Relaxed structures from a DFT study of Ir on Hf's site in HfO2 (P21/c)

They can include metastable forms and reference structures, such as a clean host or a free molecule. Learned potentials proposed many of the starting structures, and made any amorphous part.

A periodic cell (Hf47IrO96, net moment 1 μB), relaxed in HSE06:
144
Lattice="-4.2489 10.3633 -5.2169 4.2489 10.3633 5.2169 11.0918 -5.1816 -5.2374" pbc="T T T"
Hf 7.799 5.35 -8.946
O 6.196 6.493 -7.97
O 6.651 3.838 -7.733
O 6.654 9.015 -7.733
O 8.514 6.029 -7.086
O 8.47 0.869 -7.047
O 3.369 6.057 -7.04
O 8.482 11.231 -7.044
Hf 5.09 4.967 -6.762
Hf 5.092 10.14 -6.759
Hf 7.306 2.376 -6.317
Hf 7.319 7.527 -6.343
Hf 2.191 7.559 -6.308
O 9.028 -1.709 -6.034
O 3.91 3.467 -6.029
O 9.014 3.462 -6.015
O 9.024 8.628 -6.046
O -1.253 8.69 -5.977
O 3.893 8.655 -6.028
O 10.867 -3.935 -5.355
O 10.856 1.255 -5.359
O 5.742 6.438 -5.356
O 10.863 6.421 -5.351
O 5.737 1.256 -5.34
O 0.56 6.45 -5.33
O 0.636 11.599 -5.331
O 5.74 11.615 -5.346
O 10.868 11.61 -5.348
O 6.217 3.925 -5.116
O 1.062 9.038 -5.067
O 6.221 9.096 -5.127
O 8.059 6.874 -4.456
O 8.049 1.706 -4.433
O 2.937 6.889 -4.446
O -2.16 12.064 -4.436
O 2.935 12.074 -4.427
O 8.056 12.071 -4.437
Ir -0.519 7.896 -4.326
Hf 9.763 7.974 -4.153
Hf 9.781 -2.386 -4.148
Hf 4.646 2.818 -4.138
Hf 9.759 2.804 -4.137
Hf 4.654 7.99 -4.149
Hf -0.457 13.169 -4.134
Hf 4.643 13.159 -4.142
Hf 9.761 13.169 -4.142
Hf 6.877 0.215 -3.702
Hf 11.992 0.222 -3.725
Hf 1.734 5.437 -3.691
Hf 6.871 5.394 -3.706
Hf 11.984 5.4 -3.713
Hf 1.738 10.55 -3.673
Hf 6.875 10.571 -3.712
Hf 11.977 10.558 -3.7
Hf 6.87 15.76 -3.705
O 8.59 -0.886 -3.421
O 3.458 4.316 -3.417
O 8.58 4.298 -3.407
O -1.581 9.392 -3.425
O 3.486 9.491 -3.42
O 8.59 9.475 -3.422
O 3.462 14.668 -3.414
O 8.582 14.664 -3.423
O 0.177 6.631 -2.761
O 5.302 1.334 -2.725
O 10.425 1.327 -2.74
O 5.303 6.518 -2.738
O 10.42 6.518 -2.734
O 0.195 11.719 -2.724
O 5.32 11.697 -2.736
O 10.412 11.691 -2.741
O 5.307 16.884 -2.723
O 5.781 -1.323 -2.481
O 5.777 3.85 -2.503
O 10.896 3.849 -2.498
O 0.664 3.88 -2.499
O 5.794 9.029 -2.51
O 10.905 9.032 -2.508
O 0.674 14.223 -2.494
O 5.776 14.213 -2.507
O 0.796 9.155 -2.37
O 2.508 0.883 -1.82
O 7.625 0.877 -1.824
O 2.48 6.062 -1.815
O 7.621 6.067 -1.828
O 12.731 6.059 -1.824
O 7.621 11.239 -1.825
O 2.542 11.278 -1.824
O 2.503 16.45 -1.825
Hf 4.222 -0.194 -1.52
Hf -0.901 4.986 -1.525
Hf 4.205 4.969 -1.539
Hf 9.333 4.967 -1.53
Hf -0.864 10.099 -1.535
Hf 4.226 10.157 -1.536
Hf 9.331 10.15 -1.533
Hf -0.902 15.316 -1.525
Hf 4.2 15.323 -1.542
Hf 1.324 2.385 -1.09
Hf 6.446 2.372 -1.085
Hf 11.554 2.373 -1.101
Hf 1.32 7.595 -1.102
Hf 6.439 7.56 -1.096
Hf 11.559 7.56 -1.093
Hf 1.324 12.731 -1.091
Hf 6.445 12.745 -1.099
Hf 1.276 17.914 -1.107
O 3.042 3.465 -0.807
O 8.152 3.47 -0.805
O 13.273 3.461 -0.82
O 3.066 8.648 -0.802
O 8.153 8.655 -0.799
O 3.028 13.846 -0.796
O 4.873 6.439 -0.123
O 9.989 6.44 -0.12
O 4.878 11.635 -0.122
O 0.247 3.922 0.113
O 5.349 3.923 0.106
O 10.465 3.921 0.105
O 5.365 9.116 0.109
O 10.465 9.103 0.111
O 0.23 14.28 0.119
O 5.352 14.315 0.099
O 0.236 19.452 0.108
O 0.229 9.089 0.151
O 2.073 6.906 0.8
O 7.188 6.892 0.785
O 12.308 6.893 0.783
O 2.076 12.084 0.8
O 7.191 12.077 0.787
O 2.075 17.253 0.792
Hf 3.781 7.996 1.072
Hf 8.895 7.989 1.082
Hf 3.788 13.182 1.077
Hf 6 5.4 1.512
Hf 6.009 10.587 1.515
O 2.611 4.303 1.805
O 2.614 9.5 1.806
O 7.71 9.473 1.831
O 2.608 14.677 1.809
O 4.429 6.519 2.491
O 4.448 11.712 2.489
O 4.921 9.033 2.72
Hf 3.35 10.154 3.695

A periodic cell (Hf47IrO96, charge +1), relaxed in HSE06:
144
Lattice="-4.2489 10.3633 -5.2169 4.2489 10.3633 5.2169 11.0918 -5.1816 -5.2374" pbc="T T T"
Hf 7.742 5.397 -8.929
O 6.162 6.513 -7.953
O 6.648 3.859 -7.708
O 6.644 9.031 -7.729
O 8.489 11.251 -7.054
O 8.482 0.876 -7.046
O 3.369 6.053 -7.035
O 8.482 6.063 -7.042
Hf 5.094 5.001 -6.757
Hf 5.079 10.145 -6.757
Hf 7.314 2.374 -6.317
Hf 2.187 7.563 -6.311
Hf 7.316 7.572 -6.321
O 9.015 -1.713 -6.031
O 9.003 3.48 -6.029
O -1.207 8.645 -6.017
O 3.908 8.64 -6.025
O 9.02 8.662 -6.025
O 3.92 3.51 -5.874
O 10.852 1.26 -5.357
O 10.851 -3.924 -5.347
O 5.674 1.329 -5.286
O 0.63 6.429 -5.338
O 5.761 6.43 -5.345
O 10.854 6.443 -5.349
O 0.625 11.61 -5.339
O 5.732 11.622 -5.345
O 10.846 11.622 -5.342
O 6.187 3.883 -5.091
O 1.106 9.097 -5.107
O 6.215 9.11 -5.115
O 8.052 1.705 -4.446
O 2.944 6.884 -4.433
O 8.054 6.911 -4.427
O -2.174 12.078 -4.415
O 2.933 12.072 -4.434
O 8.05 12.07 -4.438
Hf 9.756 -2.369 -4.15
Ir 4.679 2.804 -4.19
Hf 9.767 2.805 -4.151
Hf -0.459 7.98 -4.13
Hf 4.648 7.986 -4.141
Hf 9.774 7.997 -4.146
Hf -0.464 13.169 -4.142
Hf 4.644 13.165 -4.147
Hf 9.76 13.167 -4.14
Hf 6.858 0.235 -3.702
Hf 11.987 0.217 -3.716
Hf 1.772 5.373 -3.719
Hf 6.887 5.415 -3.717
Hf 11.985 5.394 -3.716
Hf 1.759 10.57 -3.695
Hf 6.864 10.584 -3.706
Hf 11.984 10.579 -3.712
Hf 6.866 15.762 -3.704
O 8.572 -0.874 -3.421
O 3.484 4.237 -3.41
O 8.585 4.309 -3.428
O -1.639 9.485 -3.405
O 3.479 9.484 -3.41
O 8.579 9.495 -3.405
O 8.553 14.624 -3.359
O 3.481 14.676 -3.425
O 5.26 1.39 -2.752
O 10.414 1.331 -2.74
O 5.725 3.759 -2.661
O 0.208 6.505 -2.732
O 5.307 6.497 -2.739
O 10.415 6.514 -2.739
O 0.198 11.695 -2.724
O 5.303 11.702 -2.724
O 10.416 11.699 -2.714
O 5.312 16.885 -2.735
O 5.777 -1.314 -2.506
O 0.666 3.846 -2.498
O 10.895 3.846 -2.512
O 0.673 9.025 -2.497
O 5.785 9.025 -2.501
O 10.892 9.032 -2.516
O 0.68 14.212 -2.521
O 5.795 14.208 -2.488
O 2.493 0.868 -1.807
O 7.584 0.856 -1.819
O 2.517 6.033 -1.837
O 7.585 6.02 -1.818
O 12.733 6.067 -1.837
O 2.517 11.238 -1.814
O 7.621 11.278 -1.809
O 2.5 16.419 -1.821
Hf 4.2 4.945 -1.551
Hf 4.203 -0.219 -1.524
Hf -0.893 4.966 -1.523
Hf 9.331 4.963 -1.538
Hf 4.226 10.145 -1.528
Hf -0.892 10.151 -1.523
Hf 9.311 10.154 -1.538
Hf -0.89 15.335 -1.53
Hf 4.21 15.333 -1.533
Hf 1.319 2.379 -1.085
Hf 6.433 2.359 -1.093
Hf 11.553 2.374 -1.101
Hf 1.332 7.549 -1.097
Hf 6.428 7.55 -1.091
Hf 11.553 7.559 -1.108
Hf 1.33 12.737 -1.093
Hf 6.43 12.758 -1.083
Hf 1.325 17.921 -1.084
O 3.029 3.469 -0.787
O 8.141 3.455 -0.829
O 13.253 3.488 -0.791
O 3.046 8.641 -0.811
O 8.147 8.645 -0.816
O 3.052 13.82 -0.807
O 4.869 6.43 -0.123
O 9.982 6.451 -0.132
O 4.959 11.626 -0.101
O 5.371 3.924 0.049
O 0.235 3.926 0.115
O 10.451 3.93 0.102
O 0.238 9.101 0.108
O 5.351 9.108 0.113
O 10.457 9.15 0.087
O 0.249 14.289 0.105
O 5.352 14.28 0.108
O 0.234 19.467 0.122
O 2.077 6.886 0.78
O 7.186 6.902 0.79
O 12.298 6.885 0.78
O 2.085 12.064 0.786
O 7.296 12.123 0.837
O 2.073 17.256 0.796
Hf 3.785 7.986 1.079
Hf 8.901 7.992 1.067
Hf 3.779 13.172 1.091
Hf 6.008 5.399 1.506
Hf 6.022 10.571 1.54
O 2.608 4.302 1.813
O 2.603 9.475 1.817
O 7.719 9.484 1.804
O 2.603 14.666 1.809
O 4.444 6.522 2.493
O 4.441 11.697 2.489
O 4.933 9.044 2.717
Hf 3.351 10.152 3.696

A periodic cell (Hf47IrO96, charge +2, net moment 3 μB), relaxed in HSE06:
144
Lattice="-4.2489 10.3633 -5.2169 4.2489 10.3633 5.2169 11.0918 -5.1816 -5.2374" pbc="T T T"
Hf 7.744 5.401 -8.924
O 6.155 6.511 -7.941
O 6.639 3.867 -7.669
O 6.621 9.031 -7.726
O 8.495 0.879 -7.054
O 8.497 6.077 -7.06
O 8.479 11.251 -7.059
O 3.363 6.045 -7.035
Hf 5.09 5.027 -6.775
Hf 5.058 10.16 -6.759
Hf 7.337 2.369 -6.34
Hf 2.184 7.572 -6.312
Hf 7.318 7.557 -6.302
O 9.023 -1.709 -6.033
O 3.901 3.421 -6.03
O 8.991 3.498 -6.025
O 3.895 8.646 -6.035
O -1.22 8.665 -6.006
O 9.011 8.659 -6.02
O 5.624 1.316 -5.361
O 10.852 1.256 -5.369
O 10.865 6.437 -5.359
O 0.644 11.617 -5.399
O 5.726 11.623 -5.35
O 10.849 -3.919 -5.337
O 0.633 6.422 -5.322
O 5.764 6.393 -5.328
O 10.845 11.615 -5.335
O 1.101 9.085 -5.104
O 6.198 9.1 -5.12
O 6.091 3.812 -4.97
O 8.033 1.71 -4.474
O 2.977 6.823 -4.463
Ir 4.563 2.7 -4.37
O 8.056 6.895 -4.433
O -2.164 12.054 -4.443
O 2.936 12.104 -4.419
O 8.041 12.076 -4.435
Hf 9.77 2.815 -4.154
Hf 9.767 7.975 -4.152
Hf 4.652 13.189 -4.154
Hf 9.765 -2.368 -4.149
Hf -0.465 7.988 -4.119
Hf 4.655 7.982 -4.139
Hf -0.471 13.168 -4.12
Hf 9.748 13.166 -4.137
Hf 6.882 0.237 -3.712
Hf 11.977 0.208 -3.708
Hf 1.743 5.393 -3.725
Hf 11.994 5.388 -3.723
Hf 1.769 10.587 -3.722
Hf 6.857 10.573 -3.723
Hf 11.985 10.568 -3.719
Hf 6.872 15.78 -3.719
Hf 6.869 5.396 -3.635
O 3.651 4.078 -3.484
O 8.567 -0.851 -3.433
O 8.586 4.299 -3.411
O -1.647 9.477 -3.4
O 3.464 9.464 -3.419
O 8.571 9.484 -3.423
O 3.488 14.698 -3.412
O 8.577 14.669 -3.4
O 5.269 1.632 -2.904
O 10.399 1.335 -2.747
O 0.222 6.49 -2.747
O 5.298 6.548 -2.713
O 10.44 6.513 -2.746
O 0.207 11.688 -2.745
O 5.278 11.698 -2.739
O 10.429 11.699 -2.729
O 5.32 16.916 -2.724
O 5.76 -1.259 -2.504
O 0.699 3.846 -2.513
O 10.908 3.848 -2.523
O 0.669 9.01 -2.5
O 5.784 9.048 -2.499
O 10.89 9.03 -2.52
O 0.668 14.217 -2.471
O 5.788 14.214 -2.514
O 5.944 4.062 -2.274
O 2.511 0.901 -1.852
O 2.554 6.009 -1.902
O 7.538 0.888 -1.837
O 7.682 6.138 -1.83
O 12.731 6.06 -1.826
O 2.507 11.225 -1.82
O 7.601 11.265 -1.835
O 2.507 16.428 -1.791
Hf 9.304 10.138 -1.577
Hf 4.174 -0.231 -1.505
Hf -0.886 4.956 -1.524
Hf 4.291 4.962 -1.463
Hf 9.359 4.99 -1.544
Hf 4.198 10.119 -1.532
Hf -0.88 10.15 -1.528
Hf -0.9 15.326 -1.514
Hf 4.213 15.342 -1.532
Hf 6.342 12.716 -1.175
Hf 1.336 2.384 -1.084
Hf 11.551 2.379 -1.107
Hf 6.456 2.464 -1.082
Hf 1.345 7.52 -1.113
Hf 6.446 7.571 -1.086
Hf 11.56 7.57 -1.11
Hf 1.337 12.739 -1.092
Hf 1.306 17.915 -1.062
O 3.054 3.477 -0.807
O 8.193 3.482 -0.795
O 13.267 3.466 -0.804
O 3.043 8.615 -0.812
O 8.137 8.684 -0.793
O 3.08 13.813 -0.808
O 4.894 6.422 -0.096
O 9.992 6.473 -0.126
O 4.925 11.599 -0.105
O 0.243 3.922 0.11
O 10.485 3.948 0.097
O 0.243 9.09 0.102
O 5.329 9.084 0.121
O 10.464 9.165 0.08
O 0.247 14.28 0.117
O 5.405 14.257 0.105
O 0.231 19.464 0.139
O 5.339 3.914 0.187
O 2.087 6.852 0.758
O 7.19 6.922 0.808
O 12.299 6.913 0.789
O 2.091 12.068 0.79
O 7.253 12.06 0.756
O 2.075 17.256 0.8
Hf 3.766 7.968 1.089
Hf 8.903 8.013 1.066
Hf 3.785 13.164 1.09
Hf 6.014 5.41 1.547
Hf 5.954 10.512 1.555
O 2.594 4.286 1.826
O 2.615 9.475 1.817
O 7.721 9.528 1.799
O 2.62 14.664 1.807
O 4.44 6.529 2.513
O 4.434 11.695 2.498
O 4.934 9.046 2.732
Hf 3.337 10.156 3.715

A periodic cell (Hf47IrO96, charge -6, net moment 1 μB), relaxed in HSE06:
144
Lattice="-4.2489 10.3633 -5.2169 4.2489 10.3633 5.2169 11.0918 -5.1816 -5.2374" pbc="T T T"
Ir 7.982 6.037 -8.348
O 6.663 9.142 -7.761
O 6.471 3.69 -7.667
O 5.437 6.865 -7.654
O 8.48 0.873 -7.049
O 8.485 11.243 -7.019
O 3.191 5.918 -6.94
Hf 5.141 5.02 -6.778
Hf 5.08 10.122 -6.76
Hf 9.707 5.25 -6.748
Hf 7.22 7.461 -6.536
Hf 7.302 2.386 -6.325
Hf 2.183 7.537 -6.289
O 8.985 -1.689 -6.023
O 3.911 3.472 -6.024
O 8.969 3.504 -5.954
O -1.221 8.646 -6.018
O 3.871 8.645 -6.01
O 8.95 8.599 -6.027
O 10.751 -3.826 -5.481
O 5.744 1.267 -5.363
O 10.818 11.568 -5.353
O 10.833 1.253 -5.341
O 0.636 6.4 -5.335
O 10.91 6.435 -5.325
O 0.636 11.608 -5.343
O 5.74 11.625 -5.342
O 8.415 6.194 -5.211
O 5.774 6.453 -5.232
O 6.226 3.944 -5.093
O 1.079 9.104 -5.127
O 6.167 9.158 -5.129
O -2.05 12.095 -4.578
O 8.048 1.714 -4.405
O 2.925 6.927 -4.392
O 2.902 12.084 -4.392
O 8.021 12.147 -4.405
Hf 4.681 2.845 -4.153
Hf 9.826 -2.452 -4.128
Hf 9.779 2.827 -4.13
Hf 9.446 7.797 -4.147
Hf -0.488 7.999 -4.085
Hf 4.694 7.989 -4.142
Hf 4.63 13.129 -4.128
Hf -0.457 13.181 -4.147
Hf 9.797 13.226 -4.148
Hf 6.895 0.205 -3.708
Hf 11.984 0.223 -3.719
Hf 1.759 5.411 -3.686
Hf 11.98 5.381 -3.722
Hf 6.972 5.473 -3.694
Hf 11.939 10.517 -3.741
Hf 6.895 10.578 -3.733
Hf 6.867 15.772 -3.681
Hf 1.715 10.529 -3.646
O 8.692 9.65 -3.525
O 3.483 14.692 -3.46
O 8.591 -0.87 -3.431
O 3.468 4.32 -3.428
O 3.498 9.522 -3.431
O 8.571 14.727 -3.44
O 8.595 4.281 -3.338
O 7.666 7.369 -3.24
O -1.55 9.319 -3.228
O 10.439 11.641 -2.77
O 5.312 1.329 -2.742
O 10.419 1.354 -2.731
O 10.37 6.445 -2.731
O 0.163 6.484 -2.711
O 5.248 6.502 -2.71
O 0.173 11.704 -2.698
O 5.325 11.693 -2.737
O 5.258 16.895 -2.744
O 5.78 -1.345 -2.5
O 0.662 3.841 -2.512
O 5.775 3.827 -2.514
O 10.902 3.842 -2.47
O 0.875 8.952 -2.547
O 10.89 8.984 -2.495
O 5.77 9.063 -2.521
O 0.678 14.221 -2.488
O 5.748 14.187 -2.498
O 2.523 0.879 -1.868
O 12.723 6.066 -1.852
O 7.592 0.835 -1.8
O 2.489 6.061 -1.805
O 7.619 11.218 -1.814
O 2.523 11.253 -1.809
O 2.514 16.415 -1.842
Hf 9.377 10.166 -1.581
Hf 4.209 -0.224 -1.524
Hf 9.315 4.925 -1.467
Hf -0.909 4.952 -1.512
Hf 4.243 4.993 -1.534
O 7.453 5.71 -1.514
Hf 4.23 10.141 -1.543
Hf -0.916 15.269 -1.482
Hf 4.214 15.331 -1.534
Hf 6.568 7.523 -1.242
Hf 1.323 2.351 -1.09
Hf 6.435 2.361 -1.093
Hf 11.554 2.379 -1.088
Hf 11.555 7.546 -1.113
Hf 1.294 7.604 -1.084
Hf 1.294 12.721 -1.067
Hf 6.474 12.75 -1.096
Hf 1.291 17.934 -1.065
O 8.222 3.304 -0.827
O 3.063 3.496 -0.837
O 13.179 3.539 -0.804
O 8.211 8.65 -0.845
O 3.058 8.651 -0.801
O 3.039 13.836 -0.805
O 4.885 6.448 -0.121
O 9.953 6.452 -0.128
O 4.893 11.627 -0.144
O 0.158 19.351 -0.03
O 0.277 3.948 0.092
O 5.373 3.926 0.106
O 10.434 3.941 0.138
O 5.386 9.114 0.059
O 10.472 9.124 0.107
O 0.217 14.249 0.101
O 5.36 14.275 0.114
O 0.29 9.029 0.213
O 2.102 6.893 0.808
O 12.242 6.906 0.767
O 7.172 6.972 0.795
O 2.116 12.044 0.789
O 7.204 12.087 0.779
O 2.062 17.187 0.765
Hf 3.821 7.988 1.058
Hf 8.907 8 1.069
Hf 3.795 13.166 1.076
Hf 6.02 5.438 1.494
Hf 6.018 10.574 1.478
O 2.618 4.319 1.814
O 2.631 9.48 1.815
O 7.748 9.509 1.781
O 2.591 14.629 1.818
O 4.468 11.682 2.442
O 4.443 6.524 2.499
O 4.965 9.038 2.662
Hf 3.384 10.143 3.714

A periodic cell (Hf47IrO96, charge -5), relaxed in HSE06:
144
Lattice="-4.2489 10.3633 -5.2169 4.2489 10.3633 5.2169 11.0918 -5.1816 -5.2374" pbc="T T T"
O 5.985 6.644 -7.801
O 6.508 3.695 -7.678
O 6.719 9.071 -7.74
O 8.506 0.914 -7.103
O 8.501 11.264 -7.052
O 3.343 5.995 -7.01
Hf 5.162 4.985 -6.819
O 8.495 6.09 -6.805
Hf 5.098 10.123 -6.774
Hf 7.281 2.368 -6.346
Hf 2.192 7.522 -6.336
Hf 7.301 7.535 -6.344
O 8.957 -1.655 -6.027
O 8.99 3.44 -5.973
O 3.918 3.457 -6.025
O 3.937 8.602 -6.049
O 9.033 8.7 -6.023
O 10.672 -3.792 -5.512
O 5.728 1.265 -5.353
O 0.739 11.651 -5.351
O 10.838 1.261 -5.344
O 0.654 6.399 -5.32
O 5.746 6.428 -5.281
O 10.867 6.45 -5.324
O 5.73 11.619 -5.344
O 10.861 11.581 -5.331
O 1.191 9.052 -5.159
O 6.234 3.932 -5.096
O 6.214 9.129 -5.117
Ir -1.886 10.048 -5.034
O 8.047 1.697 -4.416
O 2.931 6.911 -4.4
O 2.965 12.087 -4.41
O 8.045 12.075 -4.426
O -2.251 12.225 -4.406
O 8.006 6.981 -4.333
Hf 4.661 7.979 -4.158
Hf 9.76 8.003 -4.157
Hf -0.518 13.123 -4.173
Hf 9.812 13.199 -4.167
Hf 9.827 -2.465 -4.13
Hf 4.658 2.824 -4.145
Hf 9.748 2.804 -4.141
Hf -0.384 8.03 -4.138
Hf 4.655 13.169 -4.138
Hf 12.005 10.615 -3.777
Hf 6.883 0.178 -3.712
Hf 11.997 0.217 -3.714
Hf 1.756 5.395 -3.686
Hf 6.871 5.411 -3.705
Hf 11.973 5.399 -3.706
Hf 1.735 10.578 -3.728
Hf 6.881 10.587 -3.708
Hf 6.878 15.761 -3.705
O 3.491 9.51 -3.453
O 3.48 14.69 -3.451
O 8.63 -0.877 -3.43
O 8.586 4.327 -3.42
O 3.508 4.368 -3.437
O 8.581 9.503 -3.402
O 8.564 14.676 -3.437
O -1.727 9.245 -3.227
O 10.423 11.613 -2.76
O 10.422 1.335 -2.734
O 5.341 1.354 -2.733
O 0.206 6.516 -2.691
O 5.303 6.523 -2.717
O 10.381 6.508 -2.735
O 0.171 11.673 -2.731
O 5.316 11.69 -2.741
O 5.325 16.821 -2.729
O 5.914 -1.356 -2.538
O 10.876 3.847 -2.513
O 0.664 3.853 -2.492
O 5.788 3.856 -2.507
O 0.735 9.034 -2.534
O 5.785 9.02 -2.518
O 10.893 9.006 -2.524
O 0.654 14.172 -2.506
O 5.765 14.188 -2.497
O 3.507 18.529 -1.9
O 7.636 0.853 -1.808
O 2.496 6.046 -1.786
O 7.583 6.006 -1.771
O 12.688 6.068 -1.843
O 2.501 11.231 -1.84
O 7.594 11.212 -1.766
O 2.387 16.243 -1.774
O 2.43 0.723 -1.709
Hf 4.245 -0.288 -1.55
Hf 4.218 10.149 -1.564
Hf -1.027 10.152 -1.55
Hf -0.916 4.959 -1.521
Hf 4.221 4.962 -1.524
Hf 9.338 4.982 -1.518
Hf 9.331 10.121 -1.514
Hf 4.172 15.34 -1.535
Hf -0.847 15.376 -1.521
Hf 6.458 2.373 -1.109
Hf 11.551 2.377 -1.093
Hf 1.306 7.574 -1.089
Hf 6.441 7.551 -1.099
Hf 11.533 7.569 -1.076
Hf 1.308 12.717 -1.094
Hf 6.458 12.775 -1.081
Hf 1.605 18.143 -1.079
Hf 1.264 2.356 -1.035
O 3.07 3.413 -0.89
O 8.18 3.449 -0.824
O 13.131 3.551 -0.805
O 8.164 8.577 -0.822
O 3.046 8.651 -0.827
O 3.068 13.761 -0.83
O 4.849 6.449 -0.14
O 9.96 6.439 -0.105
O 4.888 11.604 -0.148
O 0.087 19.331 -0.078
O 5.35 3.939 0.089
O 10.449 3.929 0.109
O 0.24 3.953 0.097
O 0.223 9.104 0.108
O 5.362 9.113 0.063
O 10.445 9.108 0.098
O 0.283 14.268 0.108
O 5.339 14.288 0.114
O 2.202 17.201 0.702
O 2.05 6.938 0.794
O 7.106 6.925 0.832
O 12.277 6.915 0.8
O 2.095 12.046 0.785
O 7.102 12.233 0.879
Hf 3.794 7.989 1.079
Hf 3.795 13.159 1.081
Hf 8.783 8.012 1.225
Hf 5.958 5.38 1.538
O 7.883 9.815 1.524
Hf 6.016 10.575 1.462
O 2.648 4.365 1.757
O 2.593 9.477 1.812
O 2.613 14.646 1.797
O 4.398 6.515 2.431
O 4.471 11.7 2.448
O 4.958 9.07 2.612
Hf 3.366 10.144 3.713

A periodic cell (Hf47IrO96, charge -4, net moment 1 μB), relaxed in HSE06:
144
Lattice="-4.2489 10.3633 -5.2169 4.2489 10.3633 5.2169 11.0918 -5.1816 -5.2374" pbc="T T T"
Ir 7.873 5.663 -8.327
O 6.016 6.535 -7.942
O 6.673 9.018 -7.788
O 6.513 3.681 -7.678
O 8.465 0.846 -7.045
O 3.35 6.039 -7.011
O 8.473 11.209 -7.013
Hf 5.132 4.947 -6.762
Hf 5.105 10.114 -6.774
Hf 9.899 5.132 -6.666
Hf 7.309 7.428 -6.465
Hf 7.294 2.343 -6.32
Hf 2.186 7.548 -6.285
O 8.985 8.551 -6.055
O 8.981 -1.68 -6.049
O 9.018 3.419 -6.032
O 3.907 3.47 -6.024
O 3.91 8.631 -6.032
O -1.22 8.662 -6.001
O 10.738 -3.788 -5.53
O 5.735 1.252 -5.352
O 10.837 11.585 -5.361
O 10.843 1.264 -5.35
O 8.48 6.129 -5.268
O 0.615 6.445 -5.32
O 5.8 6.468 -5.336
O 10.947 6.457 -5.315
O 0.628 11.615 -5.332
O 5.743 11.602 -5.343
O 6.225 9.118 -5.167
O 6.223 3.94 -5.107
O 1.081 9.107 -5.079
O -2.134 12.164 -4.502
O 8.044 1.703 -4.405
O 2.95 6.906 -4.421
O 2.901 12.087 -4.387
O 8.031 12.135 -4.413
Hf 9.818 -2.412 -4.212
Hf 4.698 7.991 -4.156
Hf -0.478 13.178 -4.161
Hf 9.798 13.212 -4.168
Hf 4.671 2.838 -4.138
Hf 9.779 2.791 -4.126
Hf 9.506 7.813 -4.131
Hf -0.542 8.085 -4.07
Hf 4.636 13.141 -4.125
Hf 6.887 0.195 -3.696
Hf 12 0.216 -3.723
Hf 1.749 5.427 -3.687
Hf 12 5.396 -3.714
Hf 6.998 5.455 -3.711
Hf 11.946 10.53 -3.741
Hf 6.904 10.57 -3.743
Hf 6.885 15.768 -3.687
Hf 1.706 10.57 -3.638
O 8.707 9.652 -3.54
O 8.596 -0.894 -3.432
O 3.464 4.324 -3.432
O 8.6 4.256 -3.356
O 3.453 9.485 -3.424
O -1.592 9.65 -3.353
O 3.492 14.702 -3.45
O 8.569 14.683 -3.423
O 7.678 7.366 -3.343
O 5.269 6.49 -2.758
O 10.434 11.639 -2.761
O 5.315 1.327 -2.732
O 10.424 1.308 -2.742
O 10.369 6.435 -2.728
O 0.165 6.553 -2.719
O 5.323 11.697 -2.743
O 0.161 11.752 -2.68
O 5.301 16.891 -2.724
O 5.783 -1.341 -2.482
O 5.782 3.826 -2.523
O 10.905 3.812 -2.484
O 0.664 3.859 -2.513
O 10.885 8.965 -2.514
O 5.762 9.06 -2.546
O 0.691 14.248 -2.494
O 5.773 14.212 -2.493
O 0.655 9.068 -2.449
O 2.53 0.875 -1.857
O 7.608 0.825 -1.797
O 2.487 6.087 -1.814
O 12.711 6.057 -1.839
O 7.615 11.209 -1.82
O 2.516 11.258 -1.809
O 2.508 16.434 -1.824
O 7.485 5.732 -1.566
Hf 4.226 10.144 -1.55
Hf 9.367 10.159 -1.583
Hf 4.214 -0.214 -1.52
Hf 9.334 4.91 -1.477
Hf -0.899 4.969 -1.535
Hf 4.247 4.997 -1.55
Hf -0.894 15.287 -1.494
Hf 4.213 15.35 -1.527
Hf 6.565 7.517 -1.258
Hf 1.344 2.346 -1.078
Hf 6.442 2.365 -1.093
Hf 11.562 2.369 -1.086
Hf 11.545 7.545 -1.111
Hf 1.285 7.608 -1.085
Hf 6.46 12.743 -1.105
Hf 1.313 12.756 -1.07
Hf 1.289 17.958 -1.075
O 8.218 8.626 -0.862
O 8.222 3.313 -0.822
O 3.065 3.508 -0.842
O 13.196 3.52 -0.817
O 3.028 8.67 -0.805
O 3.056 13.842 -0.81
O 4.892 11.635 -0.154
O 9.978 6.434 -0.117
O 4.889 6.462 -0.146
O 5.377 9.119 0.046
O 0.164 19.391 -0.019
O 5.38 3.937 0.093
O 10.448 3.926 0.132
O 0.251 3.967 0.081
O 10.473 9.11 0.11
O 0.216 14.269 0.098
O 5.37 14.3 0.105
O 0.219 9.093 0.181
O 2.075 6.915 0.805
O 12.284 6.909 0.782
O 7.179 6.958 0.779
O 2.123 12.073 0.806
O 7.202 12.088 0.777
O 2.028 17.293 0.83
Hf 3.82 7.995 1.047
Hf 8.903 7.989 1.07
Hf 3.812 13.175 1.075
Hf 6.015 5.433 1.491
Hf 6.022 10.574 1.473
O 2.625 4.332 1.815
O 2.631 9.487 1.805
O 7.752 9.501 1.784
O 2.612 14.676 1.787
O 4.483 11.682 2.427
O 4.433 6.529 2.488
O 4.964 9.037 2.657
Hf 3.387 10.158 3.705
